Relaxed structures from a DFT study of a recoiling C atom in C (Fd-3m); bonded to 4 C, 184-atom cell at 0 K, 16° from pointing at a bonded neighbour, on a line that passes 0.4 Å from the C atom 1.5 Å ahead

They can include metastable forms, forms that only their symmetry keeps from distorting, and reference structures, such as a clean host or a free molecule. Many lattices were held, and may come from another functional. Learned potentials proposed many of the starting structures, and made any amorphous part.

A supercell after a recoil (184 C atoms), relaxed in r2SCAN:
184
Lattice="8.894 -3.5576 -5.3364 1.7788 1.7788 10.6728 0 -10.6728 -3.5576" pbc="T T T"
C 7.893 -13.387 -7.898
C 8.788 -12.495 -7.022
C 8.787 -8.93 -7.026
C 7.892 -11.607 -6.143
C 6.123 -9.829 -6.132
C 7.905 -8.051 -6.129
C 6.981 -12.505 -5.273
C 8.792 -10.713 -5.26
C 5.23 -10.72 -5.246
C 7.015 -8.944 -5.243
C 8.789 -7.182 -5.222
C 8.787 -3.607 -5.216
C 6.115 -11.616 -4.362
C 4.345 -9.834 -4.355
C 7.907 -9.84 -4.356
C 6.126 -8.057 -4.355
C 7.898 -6.288 -4.343
C 6.107 -4.5 -4.343
C 8.695 -12.548 -3.582
C 3.466 -10.724 -3.455
C 7.013 -10.729 -3.469
C 8.806 -8.976 -3.458
C 5.237 -8.946 -3.47
C 3.454 -7.163 -3.468
C 7.018 -7.175 -3.463
C 5.226 -5.386 -3.461
C 8.79 -5.4 -3.465
C 7.001 -3.61 -3.463
C 1.683 -8.934 -3.442
C 4.351 -11.618 -2.576
C 7.89 -11.634 -2.577
C 2.572 -9.832 -2.57
C 6.128 -9.837 -2.582
C 4.348 -8.053 -2.583
C 7.913 -8.071 -2.578
C 0.789 -8.04 -2.562
C 2.564 -6.271 -2.578
C 6.125 -6.279 -2.58
C 4.329 -4.494 -2.574
C 7.895 -4.507 -2.587
C 6.1 -2.718 -2.588
C 9.659 -9.871 -2.526
C 1.678 -10.728 -1.691
C 5.243 -10.728 -1.695
C 3.466 -8.946 -1.696
C 7.021 -8.946 -1.691
C 1.681 -7.153 -1.683
C 5.247 -7.167 -1.704
C 8.798 -7.176 -1.691
C 3.449 -5.386 -1.689
C 7.011 -5.391 -1.691
C 1.667 -3.593 -1.693
C 5.221 -3.61 -1.689
C 8.779 -3.622 -1.716
C 3.447 -1.822 -1.682
C 8.756 -10.724 -1.617
C 7.839 -2.743 -0.853
C 6.121 -11.614 -0.794
C 0.785 -9.836 -0.812
C 4.362 -9.836 -0.818
C 7.878 -9.832 -0.77
C 6.144 -8.054 -0.82
C 9.683 -8.062 -0.797
C 2.572 -8.031 -0.792
C 0.8 -6.265 -0.792
C 4.339 -6.275 -0.802
C 7.906 -6.278 -0.804
C 2.556 -4.507 -0.792
C 6.111 -4.506 -0.801
C 9.684 -4.526 -0.847
C 0.783 -2.738 -0.764
C 4.336 -2.724 -0.798
C 2.579 -0.939 -0.768
C 9.596 -11.542 -0.573
C 3.541 -7.212 0.012
C 1.637 -5.337 0.033
C 3.469 -10.73 0.059
C 6.998 -10.725 0.114
C 1.68 -8.942 0.067
C 5.281 -8.949 0.053
C 8.788 -8.935 0.108
C 7.022 -7.161 0.084
C 5.232 -5.391 0.087
C 8.799 -5.386 0.077
C 3.45 -3.616 0.092
C 6.996 -3.617 0.078
C 1.679 -1.837 0.109
C 5.23 -1.833 0.088
C 9.659 -2.742 0.747
C 2.594 -9.841 0.919
C 0.737 -8.083 0.929
C 4.411 -8.046 0.904
C 7.859 -11.608 1.037
C 6.123 -9.832 0.983
C 9.674 -9.792 1.035
C 7.901 -8.044 0.984
C 6.136 -6.266 0.972
C 9.681 -6.269 0.976
C 0.804 -4.533 0.989
C 4.334 -4.513 0.98
C 7.914 -4.482 0.969
C 2.568 -2.734 0.985
C 6.12 -2.722 0.978
C 0.786 -0.947 0.991
C 3.556 -8.932 1.746
C 5.225 -10.722 1.872
C 8.777 -10.711 1.901
C 7.012 -8.939 1.873
C 5.259 -7.157 1.851
C 8.791 -7.153 1.87
C 7.027 -5.373 1.864
C 3.523 -5.34 1.914
C 1.682 -3.632 1.866
C 5.241 -3.604 1.87
C 8.828 -3.565 1.851
C 3.459 -1.839 1.866
C 7.009 -1.831 1.872
C 1.46 -7.451 2.099
C 2.783 -7.98 2.513
C 4.345 -9.814 2.741
C 4.358 -6.262 2.741
C 2.566 -4.531 2.743
C 0.792 -2.741 2.748
C 2.572 -0.951 2.744
C 7.891 -9.825 2.772
C 6.128 -8.045 2.757
C 9.678 -8.037 2.768
C 7.907 -6.264 2.759
C 6.132 -4.49 2.757
C 9.695 -4.477 2.759
C 4.344 -2.725 2.759
C 7.912 -2.696 2.765
C 1.587 -8.681 2.882
C 6.994 -10.72 3.65
C 5.233 -8.939 3.646
C 3.474 -7.175 3.622
C 7.017 -7.158 3.649
C 8.795 -5.374 3.647
C 7.021 -3.602 3.649
C 1.678 -1.851 3.623
C 5.232 -1.831 3.65
C 8.786 -8.935 3.651
C 1.677 -5.41 3.651
C 5.252 -5.38 3.653
C 3.458 -3.612 3.653
C 8.732 -1.82 3.751
C 1.633 -8.851 4.192
C 6.115 -9.83 4.54
C 4.344 -8.061 4.538
C 2.554 -6.29 4.539
C 6.127 -6.274 4.54
C 4.345 -4.5 4.537
C 7.903 -4.494 4.541
C 2.563 -2.722 4.533
C 6.119 -2.716 4.542
C 4.342 -0.938 4.532
C 9.661 -2.727 4.59
C 1.683 -0.087 5.335
C 5.233 -7.165 5.428
C 3.454 -5.392 5.426
C 7.015 -5.385 5.43
C 1.677 -3.608 5.426
C 5.231 -3.606 5.429
C 3.451 -1.821 5.424
C 3.48 -8.934 5.488
C 1.666 -7.108 5.527
C 8.781 -3.615 5.453
C 6.984 -1.827 5.457
C 4.343 -6.275 6.32
C 2.563 -4.493 6.319
C 6.121 -4.496 6.318
C 4.336 -2.711 6.316
C 2.55 -0.922 6.302
C 6.1 -0.936 6.328
C 2.571 -8.036 6.368
C 1.674 -5.36 7.233
C 3.453 -3.601 7.205
C 1.676 -1.815 7.199
C 5.213 -1.817 7.212
C 3.416 -0.002 7.2
C 2.562 -2.707 8.093
C 4.32 -0.915 8.095
C 2.557 0.837 8.228
C 1.673 -0.077 9.055

A supercell after a recoil (184 C atoms), relaxed in r2SCAN:
184
Lattice="8.894 -3.5576 -5.3364 1.7788 1.7788 10.6728 0 -10.6728 -3.5576" pbc="T T T"
C 7.902 -13.39 -7.908
C 8.795 -12.498 -7.023
C 8.789 -8.938 -7.036
C 7.901 -11.619 -6.134
C 6.123 -9.831 -6.135
C 7.906 -8.053 -6.136
C 6.95 -12.492 -5.27
C 5.213 -10.713 -5.251
C 8.817 -10.735 -5.26
C 7.02 -8.948 -5.248
C 8.788 -7.167 -5.236
C 8.791 -3.608 -5.237
C 6.073 -11.594 -4.361
C 4.336 -9.824 -4.357
C 6.13 -8.052 -4.361
C 6.124 -4.497 -4.351
C 7.904 -9.847 -4.342
C 7.902 -6.273 -4.347
C 3.456 -10.723 -3.461
C 6.918 -10.666 -3.456
C 8.791 -8.965 -3.462
C 1.676 -8.941 -3.465
C 5.223 -8.92 -3.476
C 3.455 -7.157 -3.474
C 7.019 -7.165 -3.466
C 5.237 -5.388 -3.464
C 8.792 -5.379 -3.453
C 7.01 -3.601 -3.46
C 8.245 -12.414 -3.417
C 9.554 -12.242 -3.369
C 4.331 -11.611 -2.568
C 9.629 -9.87 -2.551
C 2.57 -9.832 -2.584
C 6.077 -9.793 -2.573
C 7.901 -8.059 -2.574
C 0.79 -8.048 -2.577
C 4.353 -8.041 -2.598
C 2.567 -6.27 -2.584
C 6.131 -6.273 -2.579
C 4.34 -4.504 -2.574
C 7.904 -4.477 -2.557
C 6.093 -2.716 -2.589
C 7.676 -11.54 -2.488
C 1.677 -10.724 -1.687
C 5.215 -10.715 -1.677
C 3.488 -8.942 -1.729
C 7.001 -8.934 -1.679
C 1.694 -7.158 -1.703
C 5.247 -7.159 -1.699
C 8.79 -7.167 -1.685
C 3.45 -5.391 -1.684
C 7.012 -5.38 -1.68
C 1.676 -3.606 -1.689
C 5.217 -3.613 -1.686
C 3.454 -1.833 -1.681
C 8.722 -10.721 -1.645
C 8.796 -3.563 -1.649
C 2.638 -8.046 -0.856
C 6.071 -11.609 -0.753
C 9.679 -11.633 -0.78
C 0.805 -9.816 -0.801
C 4.35 -9.829 -0.805
C 7.872 -9.829 -0.766
C 9.674 -8.064 -0.799
C 6.123 -8.045 -0.794
C 0.803 -6.262 -0.803
C 4.34 -6.28 -0.791
C 7.903 -6.27 -0.795
C 2.558 -4.512 -0.784
C 6.091 -4.512 -0.791
C 9.69 -4.482 -0.781
C 0.788 -2.73 -0.784
C 4.33 -2.726 -0.792
C 7.768 -2.718 -0.79
C 2.577 -0.942 -0.78
C 1.795 -8.936 -0.006
C 3.54 -7.221 0.016
C 1.624 -5.333 0.034
C 3.475 -10.728 0.086
C 6.993 -10.722 0.117
C 5.244 -8.946 0.092
C 8.782 -8.942 0.102
C 7.013 -7.157 0.096
C 5.217 -5.396 0.096
C 8.793 -5.375 0.093
C 3.442 -3.617 0.097
C 6.946 -3.632 0.098
C 1.676 -1.834 0.103
C 5.206 -1.829 0.097
C 1.025 -7.986 0.768
C 7.898 -11.612 0.991
C 2.619 -9.84 0.958
C 6.117 -9.832 0.995
C 9.677 -9.834 0.985
C 4.343 -8.037 0.98
C 7.898 -8.048 0.987
C 6.122 -6.267 0.983
C 9.679 -6.272 0.981
C 0.796 -4.523 0.985
C 4.319 -4.516 0.989
C 7.902 -4.476 0.97
C 2.559 -2.729 0.988
C 6.074 -2.724 1.001
C 9.911 -2.743 1.01
C 0.786 -0.94 0.988
C 8.809 -3.565 1.839
C 5.232 -10.726 1.879
C 8.79 -10.722 1.876
C 3.476 -8.943 1.873
C 7.01 -8.939 1.877
C 5.236 -7.157 1.871
C 8.789 -7.159 1.871
C 7.016 -5.374 1.872
C 3.495 -5.35 1.905
C 1.671 -3.621 1.873
C 5.213 -3.608 1.88
C 3.444 -1.834 1.877
C 6.916 -1.816 1.934
C 1.443 -7.453 2.091
C 4.333 -6.273 2.746
C 2.552 -4.53 2.743
C 4.355 -9.835 2.767
C 7.898 -9.832 2.761
C 2.614 -8.085 2.814
C 9.678 -8.052 2.757
C 6.123 -8.048 2.763
C 7.903 -6.267 2.759
C 6.12 -4.492 2.761
C 9.689 -4.484 2.754
C 0.785 -2.721 2.764
C 4.325 -2.726 2.771
C 7.897 -2.696 2.754
C 2.565 -0.94 2.762
C 6.998 -10.722 3.643
C 8.791 -8.943 3.65
C 7.014 -7.159 3.649
C 1.664 -5.413 3.643
C 8.794 -5.377 3.644
C 7.016 -3.603 3.645
C 5.235 -8.94 3.653
C 3.466 -7.158 3.652
C 5.238 -5.382 3.652
C 3.443 -3.614 3.656
C 1.674 -1.825 3.653
C 5.211 -1.832 3.674
C 8.79 -1.831 3.659
C 1.79 -8.991 3.752
C 6.114 -9.831 4.537
C 4.352 -8.051 4.548
C 2.561 -6.282 4.538
C 6.126 -6.273 4.539
C 4.341 -4.5 4.538
C 7.905 -4.492 4.535
C 2.56 -2.723 4.543
C 6.122 -2.719 4.542
C 9.681 -2.723 4.548
C 4.341 -0.948 4.55
C 1.673 -7.17 5.433
C 5.232 -7.159 5.429
C 3.45 -5.387 5.427
C 7.019 -5.384 5.424
C 1.671 -3.611 5.427
C 5.24 -3.614 5.429
C 8.792 -3.607 5.433
C 3.469 -1.846 5.435
C 7.012 -1.83 5.434
C 1.761 -0.087 5.426
C 3.481 -8.948 5.461
C 2.568 -8.056 6.327
C 4.341 -6.271 6.316
C 2.562 -4.496 6.316
C 6.128 -4.498 6.314
C 4.353 -2.728 6.317
C 2.604 -0.966 6.32
C 6.118 -0.942 6.318
C 1.675 -5.384 7.207
C 3.456 -3.606 7.203
C 1.682 -1.828 7.204
C 5.237 -1.837 7.21
C 3.479 -0.061 7.223
C 2.566 -2.716 8.094
C 4.354 -0.948 8.103
C 2.617 0.814 8.164
C 1.686 -0.059 9.007
